Relaxed point defects in CuLa15O24 (C2)

Each is one defect in a periodic cell, named by the atoms that it adds and removes. Nearby atoms may have rearranged, and its site needn't be the most stable one. Unless it was free, the lattice is the bulk crystal's, which may come from another functional.

Cu in place of one O atom (Cu3La30O47, charge +3), loosely relaxed in r2SCAN:
80
Lattice="7.874 0 -8.0157 -7.942 0 -8.0274 0 11.529 0" pbc="T T T"
O -0.182 11.254 -14.183
O 0.12 5.55 -14.032
La -1.987 4.358 -13.753
Cu 1.161 6.943 -13.484
O 1.637 8.221 -12.269
La 0.156 1.178 -12.247
O -1.759 2.617 -12.06
O -1.961 8.777 -12.136
O 2.184 11.357 -12.14
O 1.706 2.947 -12.042
O -2.352 5.657 -11.863
La -0.468 7.139 -11.256
O -0.227 0.114 -10.269
O 3.895 5.599 -10.326
O -4.064 11.396 -10.342
La 1.709 9.957 -10.204
O -4.125 2.903 -10.002
La -2.056 3.998 -10.039
O 3.71 8.656 -9.979
La 5.828 9.841 -10.035
La -2.08 10.019 -9.973
O 4.052 2.493 -9.877
La 2.157 4.046 -9.873
O 0.047 5.273 -9.864
O -3.829 8.309 -9.794
La -5.781 9.823 -9.796
O -0.158 8.703 -9.734
La -3.911 1.25 -8.309
O -5.73 5.33 -8.26
La 3.963 7.01 -8.259
O -1.948 5.651 -8.173
O 2.107 11.132 -8.197
O -1.777 2.599 -8.127
O 6.093 8.348 -8.138
O 5.967 11.451 -8.126
La -0.032 0.946 -7.965
O 1.706 2.597 -7.995
Cu -0.056 5.63 -8.038
O 1.834 5.644 -7.957
Cu 7.845 11.461 -8.021
O 5.698 5.357 -7.872
O -6.25 8.343 -7.857
O -2.231 11.163 -7.854
O -6.074 11.479 -7.917
La 3.816 1.254 -7.82
La -4.078 7.029 -7.813
O -4.145 2.467 -6.262
La -2.193 4.018 -6.265
La -5.796 4.115 -6.181
O -0.169 5.328 -6.198
O 3.751 8.292 -6.231
O 0.038 8.655 -6.155
La 5.688 9.806 -6.24
O 4.09 2.978 -6.15
La 1.94 4.051 -6.055
O -3.842 8.679 -6.1
La -5.88 9.918 -6.053
La 1.92 9.956 -6.027
O 0.137 0.083 -5.753
O -4.054 5.531 -5.757
La -1.766 9.964 -5.771
O 3.967 11.393 -5.769
La 0.198 7.07 -4.465
O 2.258 5.629 -4.256
O 1.766 2.53 -4.206
O -1.886 2.934 -4.193
La 3.918 1.545 -4.075
La -3.951 1.538 -4.03
La -3.913 7.296 -3.996
La 3.868 7.397 -4.015
O -1.801 8.305 -3.838
O 1.844 8.74 -3.824
O -2.296 11.395 -3.834
La -0.224 1.282 -3.587
La 1.749 4.188 -2.325
O -0.203 5.793 -2.346
La -1.972 4.124 -2.015
O -0.049 2.862 -1.796
O 0.082 11.074 -1.835
La -0.06 6.688 -0.192

Cu in place of one O atom (Cu3La30O47, charge +5), loosely relaxed in r2SCAN:
80
Lattice="7.874 0 -8.0157 -7.942 0 -8.0274 0 11.529 0" pbc="T T T"
Cu -0.026 11.514 -15.943
O 0.178 2.784 -14.158
O -0.154 11.213 -14.087
Cu -2.013 7.063 -14.038
La 1.897 9.847 -13.965
La -1.724 3.955 -13.914
O 0.294 5.832 -13.803
O -2.297 5.871 -12.569
O -1.71 8.358 -12.637
La 0.259 1.377 -12.349
O 2.297 11.451 -12.124
La -4.019 1.664 -12.002
La 3.976 1.668 -11.944
La 3.959 7.381 -11.945
O 1.676 8.401 -11.922
O -1.782 2.655 -11.84
O 1.898 3.03 -11.815
La -0.046 6.85 -11.816
La 1.916 10.173 -10.256
O -3.921 11.417 -10.28
O -0.168 11.361 -10.223
O 3.912 5.749 -10.14
O -4.138 2.991 -9.889
La -2.06 4.064 -9.941
O 0.042 5.479 -9.865
La -2.118 10.121 -9.869
La 2.192 4.123 -9.755
O -3.705 8.358 -9.805
O 3.856 8.844 -9.795
O 4.129 2.64 -9.74
La -5.736 9.9 -9.735
La -3.929 1.332 -8.189
O -1.758 2.671 -8.167
O -5.67 5.454 -8.176
La 3.768 7.174 -8.161
O -1.93 5.72 -8.12
La -7.704 6.742 -8.075
O 2.084 11.201 -8.136
O 6.019 11.449 -8.052
La -0.017 0.992 -7.956
Cu -0.055 5.727 -7.997
O 1.707 2.666 -7.912
O 1.812 5.784 -7.886
O -6.142 8.435 -7.918
O -2.208 11.16 -7.867
La 3.784 1.324 -7.772
O -6.01 11.475 -7.81
La -3.979 7.094 -7.699
O 6.212 8.251 -7.458
O 5.643 5.802 -7.378
O -4.049 2.529 -6.166
La -2.183 4.111 -6.203
O -0.13 5.39 -6.164
O -0.025 8.743 -6.179
O 4.098 2.951 -6.107
O 3.66 8.421 -6.103
La 5.635 10.126 -6.106
La 2.006 4.137 -5.973
La -5.85 4.151 -6.044
O -3.876 8.763 -5.992
La 1.861 10.073 -5.934
O 0.054 0.196 -5.725
O -3.876 5.689 -5.652
La -1.811 10.061 -5.679
O 3.85 11.525 -5.648
La 0.154 7.137 -4.429
O 1.773 2.639 -4.125
O -1.864 3.081 -4.084
O 2.237 5.706 -4.148
La 3.776 7.423 -3.952
O -1.791 8.388 -3.787
O 1.78 8.801 -3.752
O -2.243 11.428 -3.64
La -0.207 1.398 -3.512
La 1.746 4.261 -2.23
O -0.178 5.933 -2.206
La -1.949 4.269 -2.034
La -1.891 9.895 -1.964
O -0.091 2.992 -1.781
O 0.17 11.195 -1.746

Cu in place of one O atom (Cu3La30O47, charge +2, atomic moments summing to 0.9 μB), loosely relaxed in r2SCAN:
80
Lattice="7.874 0 -8.0157 -7.942 0 -8.0274 0 11.529 0" pbc="T T T"
O -0.106 2.795 -14.245
O 0.095 5.817 -13.78
La -1.881 4.345 -13.728
O -1.843 8.83 -12.27
O 2.063 11.458 -12.299
La 0.167 1.447 -12.163
O 1.757 8.35 -12.229
La -4.007 1.609 -12.014
La 3.88 1.62 -12.026
La 3.904 7.328 -12.011
La -3.989 7.379 -12.045
O -1.833 2.662 -11.815
O 1.739 3.05 -11.827
O -2.297 5.708 -11.819
La -0.237 7.116 -11.618
O 3.892 5.661 -10.276
La 1.716 10.01 -10.282
O -3.96 11.416 -10.336
O -0.211 0.134 -10.246
La -2.083 4.148 -9.967
La -1.967 9.963 -9.97
O -4.167 2.97 -9.921
La 5.906 4.172 -9.949
O -0.059 8.687 -9.914
O 3.754 8.728 -9.932
O 4.048 2.538 -9.804
O 0.066 5.402 -9.823
O -3.756 8.269 -9.83
La -5.659 9.811 -9.837
La 2.155 4.135 -9.744
La -3.884 1.285 -8.256
La 3.998 7.068 -8.255
O -5.816 5.379 -8.164
O 2.081 11.171 -8.168
O -1.784 2.659 -8.069
O -1.934 5.732 -8.075
O 6.136 8.463 -8.088
O 6.18 0.152 -8.042
La -0.066 0.982 -7.983
Cu -0.039 5.724 -7.969
La 7.86 6.733 -8.01
O 1.684 2.649 -7.903
O 1.858 5.732 -7.864
O -6.185 8.377 -7.934
O -2.175 11.158 -7.853
O -5.945 11.423 -7.912
La 3.699 1.332 -7.774
O 5.706 5.435 -7.817
La -4.081 7.017 -7.796
Cu 6.941 1.545 -7.125
O -4.196 2.564 -6.21
La -2.246 4.093 -6.206
O 3.796 8.391 -6.239
La 5.596 9.835 -6.245
O 4.082 2.997 -6.098
La -5.982 4.223 -6.059
O -0.153 5.382 -6.121
O -3.83 8.725 -6.118
O 0.033 8.669 -6.105
La -5.821 9.8 -6.056
La 1.959 4.118 -5.972
La 1.892 9.988 -6.009
O 0.113 0.111 -5.762
La -1.76 9.996 -5.756
O 3.962 11.437 -5.752
O -4.025 5.633 -5.736
La 0.211 7.104 -4.369
O 1.751 2.576 -4.162
O 2.275 5.66 -4.157
O -1.935 2.992 -4.144
O 1.931 8.706 -3.862
O -1.814 8.351 -3.805
O -2.369 11.432 -3.832
La -0.248 1.322 -3.649
La 1.704 4.199 -2.228
O -0.192 5.824 -2.222
O 0.179 10.908 -2.193
La -2.016 9.856 -2.049
O -0.093 2.804 -1.789
Cu 0.209 0.042 -0.414

Cu in place of one O atom (Cu3La30O47, charge +4, atomic moments summing to 0.9 μB), loosely relaxed in r2SCAN:
80
Lattice="7.874 0 -8.0157 -7.942 0 -8.0274 0 11.529 0" pbc="T T T"
Cu -0.03 -0.001 -15.953
O 0.148 2.818 -14.14
O -0.149 11.214 -14.101
Cu -2.011 7.064 -14.036
La 1.904 9.855 -13.972
La -1.75 4.018 -13.869
O 0.252 5.874 -13.794
O -1.747 8.465 -12.466
La 0.251 1.375 -12.359
O -2.276 5.803 -12.368
O 2.301 11.457 -12.134
La -4.024 1.651 -12.001
La 3.956 7.385 -11.951
La 3.975 1.677 -11.949
O 1.686 8.418 -11.937
O -1.786 2.606 -11.817
O 1.89 3.032 -11.815
La -0.105 6.902 -11.793
La 1.924 10.175 -10.266
O -3.926 11.413 -10.284
O 3.905 5.733 -10.178
O -0.156 11.361 -10.219
La -2.06 4.088 -9.978
O -4.135 2.997 -9.893
O 0.051 5.485 -9.858
La -2.115 10.109 -9.924
La 2.183 4.123 -9.753
O -3.716 8.364 -9.78
O 3.848 8.826 -9.815
O 4.124 2.634 -9.741
La -5.736 9.899 -9.737
La -3.907 1.335 -8.2
O -1.756 2.674 -8.165
O -5.696 5.454 -8.174
La 3.845 7.141 -8.172
O -1.929 5.726 -8.122
La -7.758 6.758 -8.074
O 2.099 11.191 -8.134
O 6.016 11.483 -8.059
La -0.018 0.985 -7.968
Cu -0.049 5.726 -7.993
O 1.705 2.661 -7.907
O 1.825 5.775 -7.882
O -6.149 8.441 -7.914
O -2.192 11.151 -7.883
La 3.799 1.321 -7.766
O -6.01 11.486 -7.821
La -4.004 7.094 -7.701
O 6.187 8.321 -7.616
O 5.673 5.704 -7.491
O -4.071 2.545 -6.18
La -2.193 4.115 -6.206
O -0.132 5.389 -6.159
O -0.009 8.735 -6.177
O 4.092 2.946 -6.089
O 3.699 8.38 -6.102
La 5.657 10.073 -6.121
La 2.003 4.136 -5.971
La -5.879 4.177 -6.039
O -3.867 8.767 -6
La 1.883 10.047 -5.936
O 0.075 0.181 -5.73
O -3.892 5.692 -5.665
La -1.795 10.056 -5.679
O 3.871 11.505 -5.656
La 0.171 7.136 -4.423
O 1.767 2.633 -4.129
O -1.872 3.082 -4.086
O 2.237 5.7 -4.148
La 3.829 7.402 -3.937
O -1.783 8.387 -3.785
O 1.801 8.794 -3.754
O -2.247 11.432 -3.651
La -0.216 1.395 -3.514
La 1.741 4.259 -2.228
O -0.177 5.928 -2.218
La -1.952 4.276 -1.981
La -1.895 9.877 -1.936
O -0.089 2.983 -1.784
O 0.165 11.194 -1.754
